Relaxed surfaces of Y4NO (P21/m)

Miller indices refer to the conventional cell with roughly a = 6.9 Å, b = 3.5 Å, c = 20.4 Å, beta = 90.2°. A slab's termination, or an adsorbate's site, needn't be the most stable one. Unless it was free, the lattice is the bulk crystal's, which may come from another functional.

A (001) slab (4 N, 4 O and 16 Y atoms), relaxed in r2SCAN with the first 14 atoms held:
24
Lattice="3.4423 0 0 0 6.8944 0 0 0 33.2517" pbc="T T F"
Y 0.861 2.539 12.717
N 2.582 0.864 12.764
O 2.582 4.304 12.751
Y 0.861 6.076 12.787
Y 2.582 0.818 15.172
O 0.861 2.59 15.209
Y 2.582 4.355 15.243
N 0.861 6.031 15.195
O 2.582 0.901 17.506
Y 0.861 2.626 17.645
N 2.582 4.29 17.591
Y 0.861 6.013 17.62
Y 2.582 4.338 20.177
Y 2.582 0.855 20.31
Y 0.861 6.025 7.944
Y 0.861 2.576 8.011
Y 2.582 4.276 10.326
Y 2.582 0.879 10.351
N 0.861 2.594 10.353
O 0.861 6.01 10.434
Y 0.861 2.623 22.877
Y 0.861 6.037 22.961
Y 2.582 0.915 25.401
Y 2.582 4.31 25.456

A (001) slab (4 N, 4 O and 16 Y atoms), relaxed in r2SCAN with the first 12 atoms held:
24
Lattice="3.4423 0 0 0 6.8944 0 0 0 33.2595" pbc="T T F"
Y 2.582 0.818 12.507
O 0.861 2.59 12.544
N 0.861 6.031 12.531
Y 2.582 4.355 12.578
O 2.582 0.901 14.841
N 2.582 4.29 14.927
Y 0.861 2.626 14.98
Y 0.861 6.013 14.955
Y 2.582 4.338 17.512
Y 2.582 0.855 17.645
Y 0.861 2.621 20.185
Y 0.861 6.029 20.264
Y 2.582 0.912 7.741
N 0.861 2.616 7.75
Y 2.582 4.251 7.709
O 0.861 5.997 7.771
O 2.582 4.31 10.026
N 2.582 0.865 10.057
Y 0.861 2.539 10.108
Y 0.861 6.081 10.135
Y 2.582 0.895 22.891
Y 2.582 4.319 22.972
Y 0.861 6.078 25.425
Y 0.861 2.588 25.451

A (210) slab (20 N, 20 O and 80 Y atoms), relaxed in r2SCAN:
120
Lattice="9.7433 0 0 0.0275 20.4916 0 0 0 25.1084" pbc="T T F"
Y 1.253 5.877 7.416
Y 3.718 8.85 7.44
Y 8.483 8.813 7.446
Y 6.091 11.675 7.443
Y 8.581 14.603 7.427
Y 6.076 5.986 7.543
Y 1.243 11.637 7.452
Y 3.634 14.519 7.527
O 6.081 3.532 7.746
N 1.237 3.589 7.748
O 3.633 16.915 7.727
Y 1.261 1.233 7.818
N 3.679 1.199 7.823
Y 6.047 1.168 7.799
O 8.502 1.191 7.816
Y 3.642 3.519 7.806
Y 8.554 3.55 7.814
Y 6.131 16.939 7.814
N 8.592 16.922 7.767
Y 1.215 16.955 7.815
Y 8.495 19.247 7.798
O 1.226 19.267 7.81
Y 3.728 19.298 7.825
N 6.134 19.307 7.827
Y 1.221 8.915 9.859
Y 6.113 8.891 9.88
Y 3.678 11.578 9.869
Y 8.532 11.596 9.867
Y 8.54 6.27 9.962
Y 3.663 6.381 9.968
Y 1.232 14.098 9.978
Y 6.111 14.223 9.961
N 1.222 1.225 10.119
O 6.09 1.233 10.085
O 3.662 3.514 10.104
N 8.533 3.612 10.085
N 6.132 16.873 10.119
O 1.205 16.965 10.083
N 3.683 19.257 10.126
O 8.547 19.259 10.088
Y 3.62 1.18 10.183
Y 8.559 1.268 10.204
Y 1.2 3.689 10.158
Y 6.122 3.73 10.177
Y 8.518 16.742 10.159
Y 3.698 16.798 10.183
Y 6.08 19.211 10.187
Y 1.278 19.3 10.209
Y 1.185 1.197 12.536
N 6.083 3.689 12.539
Y 8.511 3.684 12.535
Y 1.231 6.434 12.545
Y 8.528 8.968 12.547
Y 6.092 11.555 12.545
Y 6.085 16.756 12.538
O 8.526 16.921 12.543
Y 3.646 19.196 12.539
N 8.526 1.242 12.551
O 3.654 1.261 12.552
Y 6.125 1.296 12.57
O 1.244 3.57 12.566
Y 3.685 3.736 12.57
Y 6.1 6.263 12.554
Y 3.679 8.936 12.564
Y 1.243 11.524 12.562
Y 8.54 14.058 12.563
Y 3.671 14.229 12.555
Y 1.26 16.808 12.574
N 3.688 16.802 12.569
N 1.245 19.249 12.557
O 6.116 19.23 12.556
Y 8.585 19.294 12.573
Y 8.493 1.191 14.9
Y 3.691 1.28 14.921
Y 1.253 3.75 14.95
Y 6.072 3.694 14.925
Y 3.649 16.762 14.931
Y 1.212 19.224 14.904
Y 6.151 19.312 14.925
O 1.224 1.232 15.021
N 6.087 1.235 14.983
O 8.566 3.527 15.025
N 3.639 3.618 14.989
Y 8.571 16.803 14.95
N 1.238 16.88 15.023
O 6.108 16.978 15.004
O 3.681 19.259 15.024
N 8.549 19.266 14.99
Y 3.659 6.269 15.147
Y 8.539 6.394 15.131
Y 6.108 14.111 15.141
Y 1.231 14.221 15.146
Y 1.238 8.896 15.241
Y 6.093 8.914 15.239
Y 3.658 11.6 15.229
Y 8.549 11.577 15.25
Y 1.276 1.244 17.31
N 3.637 1.185 17.281
Y 6.043 1.194 17.283
O 8.545 1.224 17.298
Y 8.556 3.537 17.294
N 1.179 3.57 17.342
Y 3.64 3.553 17.294
Y 1.217 16.942 17.294
Y 6.129 16.972 17.302
O 1.269 19.301 17.292
Y 3.724 19.324 17.309
N 6.092 19.292 17.286
Y 8.51 19.259 17.291
O 6.138 3.577 17.381
N 8.534 16.903 17.36
O 3.69 16.959 17.362
Y 6.136 5.972 17.581
Y 3.695 14.505 17.565
Y 1.19 5.889 17.682
Y 3.68 8.817 17.666
Y 8.528 8.854 17.657
Y 6.052 11.642 17.669
Y 1.288 11.678 17.663
Y 8.518 14.615 17.693

A (101) slab (8 N, 8 O and 32 Y atoms), relaxed in r2SCAN:
48
Lattice="3.4423 0 0 0 21.608 0 0 0 27.6088" pbc="T T F"
Y 0.861 2.901 7.63
Y 0.861 14.381 7.933
O 2.582 19.601 8.122
Y 2.582 5.972 8.391
Y 2.582 17.471 8.493
O 0.861 1.104 8.835
Y 0.861 9.607 9.012
Y 0.861 20.399 9.167
N 2.582 15.046 9.279
N 0.861 17.944 10.108
Y 2.582 12.544 10.186
Y 2.582 1.556 10.337
Y 0.861 15.656 10.901
Y 0.861 4.52 11.007
N 2.582 20.894 11.021
Y 2.582 7.667 11.465
Y 2.582 18.573 11.637
N 0.861 2.078 11.93
Y 0.861 10.591 12.5
O 2.582 16.382 12.478
Y 0.861 21.417 12.581
O 0.861 19.084 13.349
Y 2.582 2.674 13.493
Y 2.582 13.561 13.478
Y 0.861 5.859 14.131
Y 0.861 16.747 14.116
O 2.582 0.337 14.259
Y 2.582 19.611 15.028
O 0.861 3.038 15.131
Y 2.582 8.83 15.109
N 2.582 17.342 15.679
Y 0.861 0.847 15.972
Y 0.861 11.754 16.143
Y 2.582 14.901 16.602
N 0.861 20.134 16.588
Y 2.582 3.764 16.707
Y 0.861 17.865 17.272
Y 0.861 6.877 17.423
N 2.582 1.476 17.501
N 0.861 4.374 18.33
Y 2.582 20.63 18.441
Y 2.582 9.813 18.597
O 2.582 18.316 18.774
Y 0.861 1.949 19.115
Y 0.861 13.448 19.217
O 0.861 21.427 19.487
Y 2.582 5.039 19.676
Y 2.582 16.52 19.979

A (103) slab (12 N, 12 O and 48 Y atoms), relaxed in r2SCAN with the first 29 atoms held:
72
Lattice="3.4423 0 0 0 29.0877 0 0 0 29.6735" pbc="T T F"
Y 2.582 14.175 11.919
O 0.861 6.738 12.067
Y 0.861 25.898 12.31
O 2.582 3.921 12.507
Y 0.861 11.074 12.607
Y 2.582 22.907 12.944
O 0.861 0.973 13.044
Y 2.582 8.083 13.241
O 2.582 27.243 13.484
Y 0.861 19.806 13.632
Y 0.861 5.153 13.781
Y 2.582 2.201 14.311
Y 2.582 16.705 14.319
N 0.861 9.286 14.476
Y 0.861 28.369 14.798
N 2.582 6.362 14.95
Y 0.861 13.639 14.966
Y 2.582 25.235 15.442
N 0.861 3.424 15.458
Y 2.582 10.505 15.61
N 2.582 0.5 15.932
Y 0.861 7.585 16.096
Y 0.861 22.169 16.089
Y 2.582 4.634 16.626
Y 2.582 19.068 16.776
O 0.861 11.631 16.924
Y 0.861 1.703 17.167
O 2.582 8.814 17.364
Y 0.861 15.967 17.464
Y 0.861 6.142 7.906
O 2.582 28.198 8.143
Y 2.582 17.443 8.183
Y 2.582 3.322 8.348
O 0.861 25.163 8.723
Y 0.861 0.206 8.802
Y 0.861 14.544 8.784
Y 2.582 26.364 9.271
Y 2.582 11.521 9.502
N 0.861 4.434 9.618
O 2.582 22.095 9.554
Y 0.861 23.404 9.895
N 2.582 1.53 10.15
Y 0.861 8.592 10.184
Y 2.582 20.223 10.493
N 0.861 27.648 10.71
Y 2.582 5.611 10.784
Y 0.861 17.146 11.146
Y 0.861 2.699 11.188
N 2.582 24.613 11.353
Y 2.582 28.852 11.731
O 0.861 5.848 17.857
Y 2.582 27.838 17.859
Y 2.582 12.948 18.121
O 2.582 3.052 18.362
Y 0.861 24.783 18.503
Y 0.861 10.03 18.692
Y 2.582 7.136 19.13
Y 2.582 21.767 19.083
N 0.861 14.11 19.282
Y 0.861 4.213 19.613
N 2.582 11.235 19.782
Y 0.861 18.675 19.891
Y 2.582 1.256 20.265
N 0.861 8.25 20.288
Y 2.582 15.487 20.447
N 2.582 5.418 20.688
O 0.861 16.785 20.799
Y 0.861 12.448 20.966
Y 0.861 27.263 21.01
Y 2.582 24.208 21.404
Y 2.582 9.463 21.564
Y 0.861 6.487 21.927
